Relaxed structures: Sn(100) on TiO2(101) (anatase structure)

The metal film is strained to fit the substrate, and the learned potential PET-MAD placed it. DFT then relaxed the substrate's upper half and the film's two nearest planes, with the rest of the film rigid.

The strained film alone (48 Sn atoms), relaxed in r2SCAN+rVV10:
48
Lattice="-9.6164 3.5429 0 -3.9158 -10.6286 0 0 0 31.6288" pbc="T T F"
Sn -6.095 -6.629 17.18
Sn -9.261 -5.536 17.228
Sn -3.346 -4.759 17.222
Sn -12.39 -4.309 17.214
Sn -9.672 -2.405 17.199
Sn -4.192 -1.521 17.184
Sn -7.33 -0.296 17.225
Sn -10.535 0.805 17.211
Sn -6.57 -3.543 17.269
Sn -4.383 -10.393 17.661
Sn -7.394 -9.281 17.742
Sn -10.871 -8.003 17.807
Sn -5.883 -6.746 20.13
Sn -9.02 -5.578 20.149
Sn -12.264 -4.344 20.138
Sn -3.968 -1.573 20.13
Sn -7.126 -0.417 20.147
Sn -10.393 0.741 20.136
Sn -9.032 -8.68 20.23
Sn -3.482 -4.695 20.165
Sn -6.691 -3.504 20.192
Sn -9.845 -2.345 20.171
Sn -5.82 -9.862 20.314
Sn -12.392 -7.443 20.311
Sn -4.98 -10.174 23.126
Sn -8.185 -8.993 23.126
Sn -11.391 -7.812 23.126
Sn -3.2 -7.812 23.126
Sn -6.405 -6.631 23.126
Sn -9.611 -5.45 23.126
Sn -3.022 -4.86 23.126
Sn -6.228 -3.679 23.126
Sn -9.433 -2.498 23.126
Sn -1.242 -2.498 23.126
Sn -4.447 -1.317 23.126
Sn -7.653 -0.136 23.126
Sn -5.781 -9.879 26.059
Sn -8.987 -8.698 26.059
Sn -12.192 -7.517 26.059
Sn -5.604 -6.927 26.059
Sn -8.809 -5.746 26.059
Sn -12.015 -4.565 26.059
Sn -3.823 -4.565 26.059
Sn -7.029 -3.384 26.059
Sn -10.234 -2.203 26.059
Sn -3.646 -1.612 26.059
Sn -6.851 -0.431 26.059
Sn -10.057 0.75 26.059

The substrate's slab alone (72 O and 36 Ti atoms), relaxed in r2SCAN+rVV10:
108
Lattice="-9.6164 3.5429 0 -3.9158 -10.6286 0 0 0 31.6288" pbc="T T F"
O -3.912 -8.618 5.5
O -8.067 -5.076 5.5
O -2.607 -5.076 5.5
O -6.762 -1.533 5.5
O -1.301 -1.533 5.5
O -5.457 2.01 5.5
O -10.72 -6.11 6.119
O -5.259 -6.11 6.119
O -9.415 -2.567 6.119
O -3.954 -2.567 6.119
O -8.109 0.976 6.119
O -2.649 0.976 6.119
Ti -5.422 -8.061 6.312
Ti -9.578 -4.518 6.312
Ti -4.117 -4.518 6.312
Ti -8.272 -0.976 6.312
Ti -2.812 -0.976 6.312
Ti -6.967 2.567 6.312
O -7.262 -7.383 6.902
O -11.418 -3.841 6.902
O -5.957 -3.841 6.902
O -10.113 -0.298 6.902
O -4.652 -0.298 6.902
O -8.807 3.245 6.902
Ti -12.417 -5.484 6.95
Ti -6.956 -5.484 6.95
Ti -11.112 -1.941 6.95
Ti -5.651 -1.941 6.95
Ti -9.806 1.602 6.95
Ti -4.346 1.602 6.95
O -4.579 -8.372 7.853
O -8.734 -4.829 7.853
O -3.273 -4.829 7.853
O -7.429 -1.286 7.853
O -1.968 -1.286 7.853
O -6.124 2.257 7.853
O -12.087 -5.606 8.957
O -6.627 -5.606 8.957
O -10.782 -2.063 8.957
O -5.321 -2.063 8.957
O -9.477 1.48 8.957
O -4.016 1.48 8.957
Ti -4.156 -8.528 9.723
Ti -8.311 -4.986 9.723
Ti -2.85 -4.986 9.723
Ti -7.006 -1.443 9.723
Ti -1.545 -1.443 9.723
Ti -5.701 2.1 9.723
O -9.312 -6.629 9.87
O -3.851 -6.629 9.87
O -8.007 -3.086 9.87
O -2.546 -3.086 9.87
O -6.702 0.457 9.87
O -1.241 0.457 9.87
O -5.912 -7.881 10.398
O -10.067 -4.338 10.398
O -4.607 -4.338 10.398
O -8.762 -0.796 10.398
O -3.301 -0.796 10.398
O -7.457 2.747 10.398
Ti -11.104 -5.968 10.512
Ti -5.644 -5.968 10.512
Ti -9.799 -2.426 10.512
Ti -4.338 -2.426 10.512
Ti -8.494 1.117 10.512
Ti -3.033 1.117 10.512
O -12.747 -5.363 11.332
O -7.286 -5.363 11.332
O -11.441 -1.82 11.332
O -5.981 -1.82 11.332
O -10.136 1.723 11.332
O -4.675 1.723 11.332
O -10.641 -6.139 12.423
O -5.18 -6.139 12.423
O -9.335 -2.596 12.423
O -3.875 -2.596 12.423
O -8.03 0.947 12.423
O -2.569 0.947 12.423
O -7.929 -7.138 13.384
Ti -12.38 -5.498 13.365
Ti -6.919 -5.498 13.365
O -12.084 -3.595 13.384
O -6.623 -3.595 13.384
Ti -11.075 -1.955 13.365
Ti -5.614 -1.955 13.365
O -10.779 -0.052 13.384
O -5.318 -0.052 13.384
Ti -9.77 1.588 13.365
Ti -4.309 1.588 13.365
O -9.474 3.491 13.384
Ti -9.77 -6.46 13.938
Ti -4.309 -6.46 13.938
Ti -8.464 -2.917 13.938
Ti -3.004 -2.917 13.938
Ti -7.159 0.626 13.938
Ti -1.698 0.626 13.938
O -4.479 -8.409 14.149
O -8.635 -4.866 14.149
O -3.174 -4.866 14.149
O -7.33 -1.323 14.149
O -1.869 -1.323 14.149
O -6.024 2.22 14.149
O -11.274 -5.906 14.79
O -5.813 -5.906 14.79
O -9.969 -2.363 14.79
O -4.508 -2.363 14.79
O -8.663 1.18 14.79
O -3.202 1.18 14.79

The strained film alone (48 Sn atoms), relaxed in r2SCAN+rVV10:
48
Lattice="-9.6164 3.5429 0 -3.9158 -10.6286 0 0 0 31.6288" pbc="T T F"
Sn -5.227 -9.892 17.055
Sn -8.432 -8.711 17.055
Sn -11.638 -7.53 17.055
Sn -5.927 -6.616 17.056
Sn -9.132 -5.435 17.056
Sn -3.269 -4.578 17.055
Sn -12.338 -4.254 17.056
Sn -6.474 -3.397 17.055
Sn -9.68 -2.216 17.055
Sn -3.969 -1.302 17.056
Sn -7.175 -0.121 17.056
Sn -10.38 1.06 17.056
Sn -5.462 -9.806 19.962
Sn -8.667 -8.625 19.962
Sn -11.873 -7.444 19.962
Sn -5.685 -6.706 19.96
Sn -8.89 -5.525 19.96
Sn -3.504 -4.492 19.962
Sn -12.096 -4.345 19.96
Sn -6.709 -3.311 19.962
Sn -9.915 -2.13 19.962
Sn -3.727 -1.392 19.96
Sn -6.933 -0.211 19.96
Sn -10.138 0.97 19.96
Sn -4.861 -10.033 22.89
Sn -8.066 -8.852 22.89
Sn -11.272 -7.671 22.89
Sn -3.081 -7.671 22.89
Sn -6.286 -6.49 22.89
Sn -9.492 -5.309 22.89
Sn -2.903 -4.719 22.89
Sn -6.109 -3.538 22.89
Sn -9.314 -2.357 22.89
Sn -1.123 -2.357 22.89
Sn -4.328 -1.176 22.89
Sn -7.534 0.005 22.89
Sn -5.662 -9.738 25.824
Sn -8.868 -8.557 25.824
Sn -12.073 -7.376 25.824
Sn -5.485 -6.785 25.824
Sn -8.69 -5.604 25.824
Sn -11.896 -4.423 25.824
Sn -3.704 -4.423 25.824
Sn -6.91 -3.242 25.824
Sn -10.115 -2.061 25.824
Sn -3.527 -1.471 25.824
Sn -6.732 -0.29 25.824
Sn -9.938 0.891 25.824
